Relaxed structures: P-4m2 CdZnTe2(100) [zincblende (110)] on P4mm BaTiO3(110)

3 cells of CdZnTe2(100) on 4 of BaTiO3(110), with [011] along [001]; the film is strained by +4.5% and +2.5% in the plane and −2.2% along its normal. The learned potential PET-MAD placed the film on the substrate, for up to three pairs of terminations. DFT then relaxed up to 6 Å on each side of the interface, with the rest of the substrate held and the rest of the film rigid, and the same atoms of each slab alone.

The interface (28 Ba, 15 Cd, 84 O, 30 Te, 28 Ti and 15 Zn atoms), relaxed in r2SCAN+rVV10:
200
Lattice="8.0758 0 0 0 11.2463 0 0 0 53.76" pbc="T T F"
O 1.973 1.396 6.515
O 6.011 1.396 6.515
O 1.973 7.019 6.515
O 6.011 7.019 6.515
Ba 4.036 5.618 7.537
Ba 8.074 5.618 7.537
Ba 4.036 11.241 7.537
Ba 8.074 11.241 7.537
O 3.964 2.929 7.698
O 8.002 2.929 7.698
O 3.964 8.552 7.698
O 8.002 8.552 7.698
Ti 2.059 2.592 7.779
Ti 6.097 2.592 7.779
Ti 2.059 8.215 7.779
Ti 6.097 8.215 7.779
O 1.956 4.353 9.022
O 5.994 4.353 9.022
O 1.956 9.976 9.022
O 5.994 9.976 9.022
O 1.985 1.456 9.186
O 6.023 1.456 9.186
O 1.985 7.079 9.186
O 6.023 7.079 9.186
Ba 0.016 2.79 10.535
Ba 4.054 2.79 10.535
Ti 2.103 5.542 10.492
Ti 6.141 5.542 10.492
O 3.947 5.612 10.49
O 7.985 5.612 10.49
Ba 0.016 8.413 10.535
Ba 4.054 8.413 10.535
Ti 2.103 11.165 10.492
O 3.947 11.236 10.49
Ti 6.141 11.165 10.492
O 7.985 11.236 10.49
O 1.974 1.406 11.918
O 6.012 1.406 11.918
O 1.974 4.217 11.918
O 6.012 4.217 11.918
O 1.974 7.029 11.918
O 6.012 7.029 11.918
O 1.974 9.841 11.918
O 6.012 9.841 11.918
Ba 0.013 0 13.323
Ba 4.051 0 13.323
Ti 2.087 2.812 13.323
O 3.953 2.812 13.323
Ti 6.125 2.812 13.323
O 7.991 2.812 13.323
Ba 0.013 5.623 13.323
Ba 4.051 5.623 13.323
Ti 2.087 8.435 13.323
O 3.953 8.435 13.323
Ti 6.125 8.435 13.323
O 7.991 8.435 13.323
O 1.974 1.406 14.729
O 6.012 1.406 14.729
O 1.974 4.217 14.729
O 6.012 4.217 14.729
O 1.974 7.029 14.729
O 6.012 7.029 14.729
O 1.974 9.841 14.729
O 6.012 9.841 14.729
Ti 2.087 0 16.135
O 3.953 0 16.135
Ti 6.125 0 16.135
O 7.991 0 16.135
Ba 0.013 2.812 16.135
Ba 4.051 2.812 16.135
Ti 2.087 5.623 16.135
O 3.953 5.623 16.135
Ti 6.125 5.623 16.135
O 7.991 5.623 16.135
Ba 0.013 8.435 16.135
Ba 4.051 8.435 16.135
O 1.974 1.406 17.541
O 6.012 1.406 17.541
O 1.974 4.217 17.541
O 6.012 4.217 17.541
O 1.974 7.029 17.541
O 6.012 7.029 17.541
O 1.974 9.841 17.541
O 6.012 9.841 17.541
Ba 0.013 0 18.947
Ba 4.051 0 18.947
Ti 2.087 2.812 18.947
O 3.953 2.812 18.947
Ti 6.125 2.812 18.947
O 7.991 2.812 18.947
Ba 0.013 5.623 18.947
Ba 4.051 5.623 18.947
Ti 2.087 8.435 18.947
O 3.953 8.435 18.947
Ti 6.125 8.435 18.947
O 7.991 8.435 18.947
O 1.971 1.402 20.325
O 6.01 1.456 20.315
O 6.009 7.041 20.337
O 1.979 4.221 20.376
O 6.008 4.246 20.392
O 1.966 7.077 20.381
O 6.007 9.833 20.383
O 1.973 9.858 20.355
Ti 2.123 0.009 21.686
O 3.941 0.021 21.732
Ba 0.012 2.816 21.701
Ba 4.053 2.821 21.722
Ti 2.096 5.608 21.824
Ti 6.12 5.624 21.751
O 7.972 5.641 21.787
O 3.945 5.656 21.786
Ba 0.009 8.427 21.771
Ba 4.05 8.444 21.771
Ti 6.132 11.149 21.812
O 7.982 11.227 21.774
O 1.948 1.419 23.041
O 6.045 1.465 23.086
O 5.991 7.103 23.076
O 1.978 4.329 23.209
O 2 9.889 23.177
O 5.972 4.379 23.295
O 1.968 7.007 23.311
O 5.958 9.996 23.252
Ti 2.069 2.604 24.429
Ti 6.121 2.699 24.374
O 3.975 2.839 24.43
O 8.012 2.961 24.436
O 7.969 8.433 24.523
Ti 2.083 8.617 24.475
Ba 8.055 5.623 24.602
Ti 6.096 8.199 24.592
O 3.96 8.461 24.592
Ba 0.019 0.016 24.719
Ba 4 5.616 24.671
Ba 4.033 0.023 25.114
O 1.912 1.469 25.723
O 6.002 6.888 25.729
O 6.124 1.67 25.862
O 1.888 9.667 25.959
Te 1.521 6.581 27.613
Te 6.557 10.091 27.589
Zn 1.114 9.269 27.669
Zn 6.219 1.617 27.781
Te 3.891 3.086 27.771
Zn 3.673 5.482 28.573
Te 7.726 2.67 29.72
Cd 7.969 5.505 29.715
Cd 2.382 1.883 29.789
Te 2.388 10.268 29.789
Cd 5.093 9.415 29.879
Te 5.342 6.599 30.109
Te 1.323 6.599 31.949
Zn 6.515 1.87 31.976
Te 3.966 2.852 31.986
Zn 1.15 9.34 31.968
Te 6.693 10.41 31.994
Zn 3.834 5.54 32.058
Cd 2.476 1.852 34.153
Te 7.815 2.738 34.15
Cd 7.86 5.601 34.153
Te 5.123 6.487 34.15
Cd 5.168 9.35 34.153
Te 2.431 10.235 34.15
Zn 6.536 1.845 36.317
Te 4.001 2.88 36.318
Zn 3.844 5.594 36.317
Te 1.309 6.629 36.318
Zn 1.152 9.342 36.317
Te 6.693 10.378 36.318
Cd 2.476 1.852 38.485
Te 7.815 2.738 38.482
Cd 7.86 5.601 38.485
Te 5.123 6.487 38.482
Cd 5.168 9.35 38.485
Te 2.431 10.235 38.482
Zn 6.536 1.845 40.649
Te 4.001 2.88 40.65
Zn 3.844 5.594 40.649
Te 1.309 6.629 40.65
Zn 1.152 9.342 40.649
Te 6.693 10.378 40.65
Cd 2.476 1.852 42.817
Te 7.815 2.738 42.814
Cd 7.86 5.601 42.817
Te 5.123 6.487 42.814
Cd 5.168 9.35 42.817
Te 2.431 10.235 42.814
Zn 6.545 1.843 45.017
Te 4.005 2.878 44.999
Zn 3.853 5.592 45.017
Te 1.314 6.627 44.999
Zn 1.161 9.341 45.017
Te 6.697 10.376 44.999
Cd 2.084 1.578 46.545
Cd 7.468 5.327 46.545
Cd 4.776 9.076 46.545
Te 7.689 2.642 47.234
Te 4.997 6.391 47.234
Te 2.305 10.14 47.234

The strained slab of P-4m2 CdZnTe2(100) [zincblende (110)] alone (15 Cd, 30 Te and 15 Zn atoms), relaxed in r2SCAN+rVV10:
60
Lattice="8.0758 0 0 0 11.2463 0 0 0 33.6" pbc="T T F"
Te 3.91 2.82 6.933
Te 1.218 6.569 6.93
Te 6.601 10.317 6.931
Zn 6.136 1.577 7.677
Zn 3.444 5.326 7.676
Zn 0.751 9.075 7.677
Cd 2.473 1.847 9.164
Cd 7.856 5.598 9.162
Cd 5.165 9.345 9.164
Te 7.818 2.741 9.314
Te 5.125 6.489 9.313
Te 2.434 10.237 9.314
Te 3.971 2.865 11.401
Te 1.276 6.615 11.4
Te 6.662 10.361 11.401
Zn 6.505 1.829 11.46
Zn 3.811 5.578 11.459
Zn 1.12 9.325 11.46
Cd 2.467 1.85 13.588
Te 7.806 2.736 13.586
Cd 7.851 5.599 13.588
Te 5.114 6.485 13.586
Cd 5.159 9.348 13.588
Te 2.423 10.233 13.586
Zn 6.527 1.843 15.753
Te 3.993 2.878 15.753
Zn 3.835 5.592 15.753
Te 1.301 6.627 15.753
Zn 1.143 9.34 15.753
Te 6.684 10.376 15.753
Cd 2.467 1.85 17.92
Te 7.806 2.736 17.918
Cd 7.851 5.599 17.92
Te 5.114 6.485 17.918
Cd 5.159 9.348 17.92
Te 2.423 10.233 17.918
Zn 6.527 1.843 20.085
Te 3.993 2.878 20.085
Zn 3.835 5.592 20.085
Te 1.301 6.627 20.085
Zn 1.143 9.34 20.085
Te 6.684 10.376 20.085
Te 7.806 2.736 22.25
Te 5.114 6.485 22.25
Te 2.423 10.233 22.25
Cd 2.467 1.85 22.252
Cd 7.851 5.599 22.252
Cd 5.159 9.348 22.252
Te 3.997 2.876 24.434
Te 1.305 6.625 24.434
Te 6.689 10.374 24.434
Zn 6.536 1.841 24.452
Zn 3.844 5.59 24.452
Zn 1.152 9.339 24.452
Cd 2.075 1.576 25.981
Cd 7.459 5.325 25.981
Cd 4.767 9.074 25.981
Te 7.68 2.64 26.67
Te 4.988 6.389 26.67
Te 2.296 10.138 26.67

The interface (28 Ba, 15 Cd, 84 O, 30 Te, 28 Ti and 15 Zn atoms), relaxed in r2SCAN+rVV10:
200
Lattice="8.0758 0 0 0 11.2463 0 0 0 56" pbc="T T F"
O 1.973 1.396 7.527
O 6.011 1.396 7.527
O 1.973 7.019 7.527
O 6.011 7.019 7.527
Ba 4.036 5.618 8.548
Ba 8.074 5.618 8.548
Ba 4.036 11.241 8.548
Ba 8.074 11.241 8.548
O 3.964 2.929 8.71
O 8.002 2.929 8.71
O 3.964 8.552 8.71
O 8.002 8.552 8.71
Ti 2.059 2.592 8.791
Ti 6.097 2.592 8.791
Ti 2.059 8.215 8.791
Ti 6.097 8.215 8.791
O 1.956 4.353 10.033
O 5.994 4.353 10.033
O 1.956 9.976 10.033
O 5.994 9.976 10.033
O 1.985 1.456 10.197
O 6.023 1.456 10.197
O 1.985 7.079 10.197
O 6.023 7.079 10.197
Ba 0.016 2.79 11.547
Ba 4.054 2.79 11.547
Ti 2.103 5.542 11.503
Ti 6.141 5.542 11.503
O 3.947 5.612 11.501
O 7.985 5.612 11.501
Ba 0.016 8.413 11.547
Ba 4.054 8.413 11.547
Ti 2.103 11.165 11.503
O 3.947 11.236 11.501
Ti 6.141 11.165 11.503
O 7.985 11.236 11.501
O 1.974 1.406 12.929
O 6.012 1.406 12.929
O 1.974 4.217 12.929
O 6.012 4.217 12.929
O 1.974 7.029 12.929
O 6.012 7.029 12.929
O 1.974 9.841 12.929
O 6.012 9.841 12.929
Ba 0.013 0 14.335
Ba 4.051 0 14.335
Ti 2.087 2.812 14.335
O 3.953 2.812 14.335
Ti 6.125 2.812 14.335
O 7.991 2.812 14.335
Ba 0.013 5.623 14.335
Ba 4.051 5.623 14.335
Ti 2.087 8.435 14.335
O 3.953 8.435 14.335
Ti 6.125 8.435 14.335
O 7.991 8.435 14.335
O 1.974 1.406 15.741
O 6.012 1.406 15.741
O 1.974 4.217 15.741
O 6.012 4.217 15.741
O 1.974 7.029 15.741
O 6.012 7.029 15.741
O 1.974 9.841 15.741
O 6.012 9.841 15.741
Ti 2.087 0 17.146
O 3.953 0 17.146
Ti 6.125 0 17.146
O 7.991 0 17.146
Ba 0.013 2.812 17.146
Ba 4.051 2.812 17.146
Ti 2.087 5.623 17.146
O 3.953 5.623 17.146
Ti 6.125 5.623 17.146
O 7.991 5.623 17.146
Ba 0.013 8.435 17.146
Ba 4.051 8.435 17.146
O 1.974 1.406 18.552
O 6.012 1.406 18.552
O 1.974 4.217 18.552
O 6.012 4.217 18.552
O 1.974 7.029 18.552
O 6.012 7.029 18.552
O 1.974 9.841 18.552
O 6.012 9.841 18.552
Ba 0.013 0 19.958
Ba 4.051 0 19.958
Ti 2.087 2.812 19.958
O 3.953 2.812 19.958
Ti 6.125 2.812 19.958
O 7.991 2.812 19.958
Ba 0.013 5.623 19.958
Ba 4.051 5.623 19.958
Ti 2.087 8.435 19.958
O 3.953 8.435 19.958
Ti 6.125 8.435 19.958
O 7.991 8.435 19.958
O 6.01 1.419 21.343
O 1.969 7.031 21.34
O 6.01 7.082 21.32
O 1.966 1.455 21.394
O 1.972 4.238 21.356
O 6.009 4.211 21.398
O 1.979 9.846 21.387
O 6.008 9.868 21.402
Ti 2.126 5.631 22.697
O 3.942 5.645 22.732
Ba 0.01 8.435 22.716
Ba 4.053 8.443 22.741
O 3.944 0.034 22.798
O 7.979 0.016 22.798
Ba 0.01 2.805 22.78
Ba 4.054 2.824 22.774
Ti 6.132 5.529 22.834
O 7.981 5.608 22.788
Ti 2.091 11.232 22.834
Ti 6.125 11.233 22.764
O 6 1.484 24.081
O 1.955 7.03 24.072
O 6.039 7.102 24.08
O 1.998 4.258 24.155
O 1.98 9.947 24.223
O 1.97 1.373 24.331
O 5.962 4.381 24.277
O 5.971 10.018 24.297
Ti 2.053 8.233 25.44
Ti 6.119 8.305 25.401
O 8.013 8.603 25.446
O 7.966 2.821 25.545
Ti 2.1 3.014 25.472
O 3.973 8.486 25.49
Ba 8.058 0.012 25.628
Ti 6.086 2.571 25.582
O 3.981 2.843 25.586
Ba 4.002 11.24 25.647
Ba 0.019 5.621 25.759
Ba 4.03 5.679 26.228
O 5.985 1.27 26.738
O 1.883 7.137 26.766
O 6.15 7.239 26.832
O 1.941 4.068 26.924
Te 1.447 0.833 28.786
Te 6.569 4.446 28.79
Cd 1.223 3.659 28.942
Cd 6.48 7.286 29.044
Te 3.946 8.496 28.966
Cd 3.915 11.141 29.624
Te 2.876 4.814 30.926
Te 0.171 8.496 30.89
Zn 5.408 3.812 31.044
Zn 2.709 7.54 31.025
Zn 0.164 11.186 30.955
Te 5.779 1.124 31.141
Te 1.385 0.895 33.146
Cd 1.402 3.777 33.128
Cd 6.777 7.557 33.136
Te 6.739 4.692 33.172
Te 4.026 8.387 33.189
Cd 4.108 11.233 33.195
Zn 0.072 0.011 35.32
Te 5.613 1.046 35.32
Zn 5.456 3.76 35.32
Te 2.921 4.795 35.32
Zn 2.764 7.509 35.32
Te 0.229 8.544 35.32
Cd 4.088 0.018 37.487
Te 1.351 0.904 37.485
Cd 1.396 3.767 37.487
Te 6.735 4.653 37.485
Cd 6.78 7.516 37.487
Te 4.043 8.402 37.485
Zn 0.072 0.011 39.652
Te 5.613 1.046 39.652
Zn 5.456 3.76 39.652
Te 2.921 4.795 39.652
Zn 2.764 7.509 39.652
Te 0.229 8.544 39.652
Cd 4.088 0.018 41.819
Te 1.351 0.904 41.817
Cd 1.396 3.767 41.819
Te 6.735 4.653 41.817
Cd 6.78 7.516 41.819
Te 4.043 8.402 41.817
Zn 0.072 0.011 43.984
Te 5.613 1.046 43.984
Zn 5.456 3.76 43.984
Te 2.921 4.795 43.984
Zn 2.764 7.509 43.984
Te 0.229 8.544 43.984
Te 1.392 0.924 46.113
Te 6.776 4.673 46.113
Te 4.084 8.421 46.113
Cd 4.129 0.036 46.225
Cd 1.437 3.785 46.225
Cd 6.821 7.533 46.225
Zn 5.081 3.498 47.737
Zn 2.389 7.247 47.737
Zn 7.773 10.996 47.737
Te 5.544 0.989 48.478
Te 2.852 4.738 48.478
Te 0.16 8.487 48.478

The strained slab of P-4m2 CdZnTe2(100) [zincblende (110)] alone (15 Cd, 30 Te and 15 Zn atoms), relaxed in r2SCAN+rVV10:
60
Lattice="8.0758 0 0 0 11.2463 0 0 0 33.6" pbc="T T F"
Te 1.224 0.818 6.934
Te 6.606 4.564 6.935
Te 3.915 8.314 6.934
Cd 0.998 3.499 7.63
Cd 6.384 7.246 7.628
Cd 3.691 10.996 7.629
Zn 0.068 0.007 9.141
Zn 5.452 3.757 9.142
Zn 2.76 7.504 9.139
Te 5.608 1.045 9.18
Te 2.916 4.793 9.181
Te 0.224 8.541 9.181
Te 1.344 0.9 11.339
Te 6.726 4.653 11.34
Te 4.033 8.399 11.337
Cd 4.082 0.019 11.376
Cd 1.39 3.766 11.377
Cd 6.772 7.517 11.377
Zn 0.078 0.02 13.508
Te 5.619 1.055 13.509
Zn 5.462 3.769 13.508
Te 2.927 4.804 13.509
Zn 2.77 7.518 13.508
Te 0.235 8.553 13.509
Cd 4.094 0.027 15.676
Te 1.357 0.913 15.673
Cd 1.402 3.776 15.676
Te 6.741 4.662 15.673
Cd 6.786 7.525 15.676
Te 4.049 8.41 15.673
Zn 0.078 0.02 17.84
Te 5.619 1.055 17.841
Zn 5.462 3.769 17.84
Te 2.927 4.804 17.841
Zn 2.77 7.518 17.84
Te 0.235 8.553 17.841
Cd 4.094 0.027 20.008
Te 1.357 0.913 20.005
Cd 1.402 3.776 20.008
Te 6.741 4.662 20.005
Cd 6.786 7.525 20.008
Te 4.049 8.41 20.005
Zn 0.078 0.02 22.172
Te 5.619 1.055 22.173
Zn 5.462 3.769 22.172
Te 2.927 4.804 22.173
Zn 2.77 7.518 22.172
Te 0.235 8.553 22.173
Te 1.398 0.933 24.301
Te 6.782 4.681 24.301
Te 4.09 8.43 24.301
Cd 4.135 0.045 24.413
Cd 1.443 3.794 24.413
Cd 6.827 7.542 24.413
Zn 5.087 3.507 25.925
Zn 2.395 7.256 25.925
Zn 7.779 11.005 25.925
Te 5.55 0.998 26.666
Te 2.858 4.747 26.666
Te 0.166 8.495 26.666
